Relaxed structures: P63mc GaN(10-10) on Immm LiC(101)

4 cells of GaN(10-10) on 4 of LiC(101), with [2-423] along [1-3-1]; the film is strained by −1.9% and −4.5% in the plane and +2.2% along its normal. The learned potential PET-MAD placed the film on the substrate, for up to three pairs of terminations. DFT then relaxed up to 6 Å on each side of the interface, with the rest of the substrate held and the rest of the film rigid, and the same atoms of each slab alone.

The interface (56 C, 56 Ga, 56 Li and 56 N atoms), relaxed in r2SCAN+rVV10:
224
Lattice="1.7596 7.7014 0 -8.024 0 0 0 0 53.76" pbc="T T F"
Li -3.536 2.652 7.224
Li 0.476 2.652 7.224
Li -4.662 6.503 7.224
Li -0.65 6.503 7.224
C -6.251 0.903 7.747
C -2.239 0.903 7.747
C -5.5 1.899 7.745
C -1.488 1.899 7.745
C -3.365 4.753 7.747
C 0.647 4.753 7.747
C -6.626 5.75 7.745
C -2.614 5.75 7.745
Li -4.176 0.128 8.459
Li -0.165 0.128 8.459
Li -5.303 3.979 8.459
Li -1.291 3.979 8.459
Li -6.02 1.503 10.009
Li -2.008 1.503 10.009
Li -3.135 5.354 10.009
Li 0.877 5.354 10.009
C -3.925 0.717 10.733
C 0.087 0.717 10.733
C -5.802 3.572 10.733
C -1.79 3.572 10.733
C -5.051 4.568 10.733
C -1.039 4.568 10.733
C -2.916 7.423 10.733
C 1.096 7.423 10.733
Li -3.701 2.777 11.443
Li 0.311 2.777 11.443
Li -4.828 6.628 11.443
Li -0.816 6.628 11.443
Li -4.423 0.308 12.984
Li -0.411 0.308 12.984
Li -5.549 4.159 12.984
Li -1.537 4.159 12.984
C -4.202 2.367 13.695
C -0.19 2.367 13.695
C -3.451 3.369 13.695
C 0.561 3.369 13.695
C -5.328 6.217 13.695
C -1.316 6.217 13.695
C -4.577 7.219 13.695
C -0.565 7.219 13.695
Li -6.116 1.577 14.406
Li -2.104 1.577 14.406
Li -3.23 5.427 14.406
Li 0.782 5.427 14.406
Li -3.95 2.96 15.956
Li 0.062 2.96 15.956
Li -5.076 6.811 15.956
Li -1.064 6.811 15.956
C -6.615 1.168 16.667
C -2.603 1.168 16.667
C -5.864 2.17 16.667
C -1.852 2.17 16.667
C -3.729 5.019 16.667
C 0.283 5.019 16.667
C -2.978 6.021 16.667
C 1.034 6.021 16.667
Li -4.517 0.378 17.378
Li -0.505 0.378 17.378
Li -5.643 4.229 17.378
Li -1.631 4.229 17.378
Li -6.363 1.762 18.929
Li -2.351 1.762 18.929
Li -3.477 5.613 18.929
Li 0.534 5.613 18.929
C -4.265 0.972 19.64
C -0.253 0.972 19.64
C -6.142 3.821 19.64
C -2.13 3.821 19.64
C -5.391 4.823 19.64
C -1.379 4.823 19.64
C -3.256 7.672 19.64
C 0.756 7.672 19.64
Li -4.044 3.031 20.351
Li -0.032 3.031 20.351
Li -5.17 6.881 20.351
Li -1.158 6.881 20.351
Li -4.767 0.554 21.9
Li -0.758 0.555 21.899
Li -5.903 4.44 21.917
Li -1.876 4.414 21.905
C -4.56 2.63 22.571
C -0.492 2.609 22.582
C -3.817 3.633 22.553
C -1.654 6.459 22.63
C -4.941 7.486 22.642
C -0.909 7.463 22.595
C 0.248 3.614 22.656
C -5.715 6.505 22.69
Li -2.443 1.869 23.227
Li -6.416 1.836 23.29
Li -3.607 5.668 23.297
Li 0.407 5.652 23.424
Li -1.516 7.262 24.847
Li -4.442 3.073 24.88
Li -0.109 3.119 24.913
Li -5.241 7.283 24.956
C -2.828 1.568 25.35
C -2.175 2.633 25.359
C -6.423 1.778 25.521
C -3.384 6.143 25.488
C -4.212 5.206 25.552
C 0.093 5.625 25.639
Li -1.926 4.666 25.778
C -6.762 1.374 26.652
Li -6.081 4.873 26.691
C 0.095 6.272 26.707
Li -4.836 0.022 26.973
Li -1.901 1.915 27.266
N -2.983 0.878 28.622
Ga -7.364 1.359 28.577
N -0.615 2.764 28.621
N -6.072 4.653 28.623
N -3.607 6.65 28.649
Ga -0.057 7.072 28.564
Ga -4.952 3.268 28.986
Ga -2.509 5.237 28.985
Ga 0.328 4.131 29.514
Ga -5.23 6.125 29.505
N 1.568 7.586 29.513
Ga -4.494 0.332 29.633
N -0.82 5.659 29.646
N -5.784 1.752 29.656
Ga -2.071 2.19 29.679
N -3.281 3.691 29.692
Ga -0.517 0.299 31.418
N 0.696 3.728 31.435
N -4.883 5.666 31.427
N -1.73 1.774 31.514
Ga -6.145 2.238 31.505
Ga -1.186 6.107 31.505
N -2.414 7.569 31.491
Ga -3.68 4.194 31.552
N -6.989 0.816 32.439
Ga -3.314 1.274 32.447
N -4.54 2.75 32.446
Ga -0.856 3.201 32.429
N -2.071 4.685 32.448
Ga -6.445 5.123 32.41
N 0.388 6.614 32.441
Ga -4.006 7.052 32.423
N -2.962 0.832 34.275
Ga -7.327 1.278 34.287
N -0.516 2.757 34.275
Ga -4.881 3.203 34.287
N -6.094 4.682 34.275
Ga -2.436 5.129 34.287
N -3.648 6.608 34.275
Ga 0.01 7.054 34.287
Ga -4.539 0.315 35.247
Ga -2.093 2.24 35.247
Ga 0.353 4.165 35.247
Ga -5.225 6.091 35.247
N -5.751 1.794 35.259
N -3.305 3.72 35.259
N -0.859 5.645 35.259
N 1.587 7.57 35.259
Ga -0.526 0.315 37.103
N -1.739 1.794 37.091
Ga -6.104 2.241 37.103
N 0.707 3.72 37.091
Ga -3.659 4.166 37.103
N -4.871 5.645 37.091
Ga -1.213 6.091 37.103
N -2.425 7.57 37.091
N -6.974 0.832 38.075
Ga -3.316 1.277 38.063
N -4.528 2.757 38.075
Ga -0.87 3.203 38.063
N -2.082 4.682 38.075
Ga -6.448 5.128 38.063
N 0.364 6.608 38.075
Ga -4.002 7.053 38.063
N -2.962 0.832 39.907
Ga -7.327 1.278 39.919
N -0.516 2.757 39.907
Ga -4.881 3.203 39.919
N -6.094 4.682 39.907
Ga -2.436 5.129 39.919
N -3.648 6.608 39.907
Ga 0.01 7.054 39.919
Ga -4.539 0.315 40.879
N -5.751 1.794 40.891
Ga -2.093 2.24 40.879
N -3.305 3.72 40.891
Ga 0.353 4.165 40.879
N -0.859 5.645 40.891
Ga -5.225 6.091 40.879
N 1.587 7.57 40.891
Ga -0.519 0.307 42.746
N -1.733 1.788 42.717
Ga -6.097 2.232 42.746
N 0.712 3.714 42.717
Ga -3.651 4.158 42.746
N -4.865 5.639 42.717
Ga -1.206 6.083 42.746
N -2.42 7.564 42.717
Ga -3.326 1.291 43.643
Ga -0.88 3.216 43.643
Ga -6.458 5.141 43.643
Ga -4.012 7.067 43.643
N -6.977 0.839 43.715
N -4.531 2.764 43.715
N -2.085 4.69 43.715
N 0.361 6.615 43.715
N -2.951 0.816 45.526
N -0.505 2.741 45.526
N -6.083 4.667 45.526
N -3.637 6.592 45.526
Ga -7.322 1.273 45.632
Ga -4.876 3.199 45.632
Ga -2.43 5.124 45.632
Ga 0.016 7.049 45.632
Ga -4.642 0.447 46.242
Ga -2.196 2.372 46.242
Ga 0.249 4.298 46.242
Ga -5.329 6.223 46.242
N -5.77 1.822 46.545
N -3.324 3.747 46.545
N -0.879 5.673 46.545
N 1.567 7.598 46.545

The strained slab of P63mc GaN(10-10) alone (56 Ga and 56 N atoms), relaxed in r2SCAN+rVV10:
112
Lattice="1.7596 7.7014 0 -8.024 0 0 0 0 32" pbc="T T F"
N -2.976 0.853 7.043
N -0.53 2.778 7.043
N -6.109 4.704 7.043
N -3.663 6.629 7.043
Ga -7.427 1.398 7.324
Ga -4.982 3.324 7.324
Ga -2.536 5.249 7.324
Ga -0.09 7.174 7.324
Ga -4.529 0.307 7.944
Ga -2.083 2.232 7.944
Ga 0.363 4.157 7.944
Ga -5.215 6.082 7.944
N -5.74 1.774 8.056
N -3.294 3.699 8.056
N -0.848 5.625 8.056
N 1.597 7.55 8.056
Ga -0.538 0.327 9.936
N -1.742 1.799 9.871
Ga -6.116 2.252 9.936
N 0.704 3.724 9.871
Ga -3.67 4.178 9.936
N -4.874 5.65 9.871
Ga -1.224 6.103 9.936
N -2.428 7.575 9.871
Ga -3.309 1.27 10.834
Ga -0.863 3.195 10.834
Ga -6.441 5.121 10.834
Ga -3.995 7.046 10.834
N -6.97 0.825 10.865
N -4.524 2.751 10.865
N -2.078 4.676 10.865
N 0.368 6.601 10.865
N -2.963 0.832 12.692
Ga -7.328 1.278 12.704
N -0.517 2.757 12.692
Ga -4.882 3.204 12.704
N -6.095 4.683 12.692
Ga -2.436 5.129 12.704
N -3.649 6.608 12.692
Ga 0.009 7.054 12.704
Ga -4.54 0.315 13.664
N -5.752 1.795 13.676
Ga -2.094 2.24 13.664
N -3.306 3.72 13.676
Ga 0.352 4.165 13.664
N -0.86 5.645 13.676
Ga -5.226 6.091 13.664
N 1.586 7.571 13.676
Ga -0.527 0.316 15.52
N -1.74 1.794 15.508
Ga -6.105 2.241 15.52
N 0.706 3.72 15.508
Ga -3.659 4.166 15.52
N -4.872 5.645 15.508
Ga -1.214 6.092 15.52
N -2.426 7.571 15.508
N -6.975 0.832 16.492
Ga -3.317 1.278 16.48
N -4.529 2.757 16.492
Ga -0.871 3.203 16.48
N -2.083 4.683 16.492
Ga -6.449 5.128 16.48
N 0.363 6.608 16.492
Ga -4.003 7.053 16.48
N -2.963 0.832 18.325
Ga -7.328 1.278 18.336
N -0.517 2.757 18.325
Ga -4.882 3.204 18.336
N -6.095 4.683 18.325
Ga -2.436 5.129 18.336
N -3.649 6.608 18.325
Ga 0.009 7.054 18.336
Ga -4.54 0.315 19.296
N -5.752 1.795 19.308
Ga -2.094 2.24 19.296
N -3.306 3.72 19.308
Ga 0.352 4.165 19.296
N -0.86 5.645 19.308
Ga -5.226 6.091 19.296
N 1.586 7.571 19.308
N -1.734 1.788 21.134
N 0.712 3.714 21.134
N -4.866 5.639 21.134
N -2.421 7.565 21.134
Ga -0.52 0.307 21.163
Ga -6.098 2.233 21.163
Ga -3.652 4.158 21.163
Ga -1.206 6.083 21.163
N -6.978 0.839 22.132
Ga -3.327 1.291 22.06
N -4.532 2.764 22.132
Ga -0.881 3.216 22.06
N -2.086 4.69 22.132
Ga -6.459 5.142 22.06
N 0.36 6.615 22.132
Ga -4.013 7.067 22.06
N -2.952 0.816 23.943
N -0.506 2.742 23.943
N -6.084 4.667 23.943
N -3.638 6.592 23.943
Ga -7.322 1.273 24.049
Ga -4.877 3.199 24.049
Ga -2.431 5.124 24.049
Ga 0.015 7.049 24.049
Ga -4.643 0.447 24.659
Ga -2.197 2.372 24.659
Ga 0.248 4.298 24.659
Ga -5.33 6.223 24.659
N -5.771 1.822 24.962
N -3.325 3.748 24.962
N -0.879 5.673 24.962
N 1.567 7.598 24.962
